Relaxed surfaces of SrAuP (P63/mmc)

Miller indices refer to the conventional cell with roughly a = 4.3 Å, c = 8.4 Å. A slab's termination, or an adsorbate's site, needn't be the most stable one. Unless it was free, the lattice is the bulk crystal's, which may come from another functional.

A (10-12) slab (6 Au, 6 P and 6 Sr atoms), relaxed in RPBE:
18
Lattice="4.4133 0 0 0 11.5699 0 0 0 22.0945" pbc="T T F"
Au 0 9.578 7.784
P 2.207 3.985 7.895
Sr 0 6.251 8.091
Sr 2.207 0.778 8.431
P 2.207 9.085 8.442
Au 0 3.169 8.643
Au 2.207 7.361 10.417
P 0 1.381 10.713
Sr 2.207 3.994 11.047
Sr 0 9.779 11.047
P 0 6.607 11.381
Au 2.207 0.627 11.678
Au 0 4.82 13.451
Sr 2.207 7.211 13.663
P 2.207 10.474 13.653
Sr 0 1.738 14.003
P 2.207 4.004 14.2
Au 0 9.981 14.31

A (10-12) slab with C added as an adsorbate (12 Au, 1 C, 12 P and 12 Sr atoms), relaxed in RPBE with the first 20 atoms held:
37
Lattice="8.8266 0 0 0 11.5699 0 0 0 22.0945" pbc="T T F"
Au 0 9.578 6.534
Au 4.413 9.578 6.534
P 2.207 3.985 6.645
P 6.62 3.985 6.645
Sr 0 6.251 6.841
Sr 4.413 6.251 6.841
Sr 2.207 0.778 7.181
Sr 6.62 0.778 7.181
P 2.207 9.085 7.192
P 6.62 9.085 7.192
Au 0 3.169 7.393
Au 4.413 3.169 7.393
Au 2.207 7.361 9.167
Au 6.62 7.361 9.167
P 0 1.381 9.463
P 4.413 1.381 9.463
Sr 2.207 3.994 9.797
Sr 6.62 3.994 9.797
Sr 0 9.779 9.797
Sr 4.413 9.779 9.797
P 0 6.573 10.076
P 4.413 6.572 10.075
Au 2.206 0.783 10.401
Au 6.62 0.582 10.463
Au 0.002 4.815 12.188
Au 4.412 4.817 12.182
Sr 2.209 7.106 12.477
Sr 6.621 7.257 12.458
P 6.622 10.597 12.565
Sr 4.549 1.776 12.861
Sr 8.691 1.776 12.862
P 2.208 3.952 12.899
P 2.206 11.481 12.858
P 6.62 4.082 12.965
Au 0.039 9.641 12.973
Au 4.377 9.646 12.973
C 2.208 9.753 13.011

A (10-12) slab with C added as an adsorbate (12 Au, 1 C, 12 P and 12 Sr atoms), relaxed in RPBE with the first 20 atoms held:
37
Lattice="8.8266 0 0 0 11.5699 0 0 0 22.0945" pbc="T T F"
Au 0 9.578 6.534
Au 4.413 9.578 6.534
P 2.207 3.985 6.645
P 6.62 3.985 6.645
Sr 0 6.251 6.841
Sr 4.413 6.251 6.841
Sr 2.207 0.778 7.181
Sr 6.62 0.778 7.181
P 2.207 9.085 7.192
P 6.62 9.085 7.192
Au 0 3.169 7.393
Au 4.413 3.169 7.393
Au 2.207 7.361 9.167
Au 6.62 7.361 9.167
P 0 1.381 9.463
P 4.413 1.381 9.463
Sr 2.207 3.994 9.797
Sr 6.62 3.994 9.797
Sr 0 9.779 9.797
Sr 4.413 9.779 9.797
P 4.422 6.562 10.158
P 8.817 6.562 10.159
Au 2.207 0.63 10.384
Au 6.621 0.719 10.503
Au 0.077 5.021 12.246
Au 4.335 5.02 12.237
P 6.619 10.295 12.246
Sr 6.618 7.301 12.439
C 6.626 2.566 12.466
Sr 2.202 7.358 12.466
P 2.205 10.585 12.511
Sr 0.174 1.687 12.776
Sr 4.249 1.689 12.771
P 6.618 4.16 12.997
P 2.21 4.096 13.101
Au 4.427 9.972 13.054
Au 8.809 9.97 13.055

A (10-12) slab (12 Au, 12 P and 12 Sr atoms), relaxed in RPBE with the first 20 atoms held:
36
Lattice="8.8266 0 0 0 11.5699 0 0 0 22.0945" pbc="T T F"
Au 0 9.578 6.534
Au 4.413 9.578 6.534
P 2.207 3.985 6.645
P 6.62 3.985 6.645
Sr 0 6.251 6.841
Sr 4.413 6.251 6.841
Sr 2.207 0.778 7.181
Sr 6.62 0.778 7.181
P 2.207 9.085 7.192
P 6.62 9.085 7.192
Au 0 3.169 7.393
Au 4.413 3.169 7.393
Au 2.207 7.361 9.167
Au 6.62 7.361 9.167
P 0 1.381 9.463
P 4.413 1.381 9.463
Sr 2.207 3.994 9.797
Sr 6.62 3.994 9.797
Sr 0 9.779 9.797
Sr 4.413 9.779 9.797
P 0 6.605 10.129
P 4.413 6.605 10.129
Au 2.206 0.629 10.428
Au 6.62 0.623 10.432
Au 4.412 4.824 12.209
Au 8.825 4.824 12.208
Sr 2.205 7.218 12.409
Sr 6.618 7.212 12.41
P 2.201 10.5 12.414
P 6.615 10.455 12.385
Sr 0.003 1.737 12.751
Sr 4.409 1.736 12.75
P 6.619 3.998 12.946
P 2.205 4.013 12.957
Au 4.408 9.981 13.058
Au 8.821 9.981 13.058

A (11-23) slab (24 Au, 24 P and 24 Sr atoms), relaxed in r2SCAN:
72
Lattice="11.3452 0 0 -4.9905 14.1974 0 0 0 25.739" pbc="T T F"
Sr 3.037 0.888 7.886
P -1.916 5.955 8.027
P -4.189 13.152 8.14
Au -0.25 1.06 8.527
Au 8.49 8.057 8.484
Sr 6.142 6.208 8.62
Sr 3.677 13.379 8.657
P 0.591 13.65 8.834
P 3.178 6.419 8.979
Au 3.572 4.105 9.247
Sr 0.398 4.414 9.193
Sr -2.028 11.196 9.315
Au 1.103 11.356 9.289
Au 8.57 4.473 9.751
Au 6.145 11.596 9.771
P 9.446 2.168 9.854
P 6.953 9.273 9.875
Sr 6.28 2.239 10.341
Sr 3.793 9.287 10.285
Au 1.435 7.118 10.602
P 3.082 2.248 10.654
P 0.687 9.475 10.7
Au -1.03 14.049 10.706
Sr -1.788 7.264 11.188
Sr 0.703 0.148 11.261
Au 8.764 0.458 11.534
Au 6.269 7.565 11.549
P 7.006 5.181 11.604
P 4.519 12.261 11.573
Sr 3.818 5.433 12.113
Sr 1.38 12.464 12.136
Au 1.422 3.171 12.346
P 0.594 5.484 12.361
Au -0.992 10.22 12.384
P -1.866 12.538 12.446
Sr 9.509 3.384 12.836
Sr 7.06 10.416 12.903
P 7.09 1.262 13.293
Au 6.215 3.58 13.355
P 4.63 8.316 13.378
Au 3.801 10.629 13.392
Sr 3.843 1.336 13.603
Sr 1.405 8.366 13.626
P -1.782 8.618 14.135
P 0.705 1.539 14.166
Au -1.045 6.234 14.19
Au -3.541 13.342 14.205
Sr 4.521 13.652 14.477
Sr 7.011 6.536 14.551
P 4.537 4.325 15.039
Au 1.264 13.948 15.033
Au 3.789 6.682 15.137
P 2.142 11.552 15.085
Sr -1.056 11.561 15.397
Sr 1.431 4.513 15.454
P 9.616 4.527 15.864
P 7.123 11.632 15.885
Au 10.424 2.204 15.968
Au 7.999 9.327 15.988
Sr 7.251 2.604 16.424
Au 4.121 2.444 16.45
Sr 4.825 9.386 16.546
Au 1.651 9.695 16.492
P 2.045 7.381 16.76
P 4.633 0.15 16.905
Sr 1.546 0.421 17.082
Sr -0.918 7.592 17.119
Au 5.474 12.74 17.212
Au 8.079 5.743 17.255
P 9.413 0.648 17.599
P 7.139 7.844 17.712
Sr 2.187 12.912 17.853
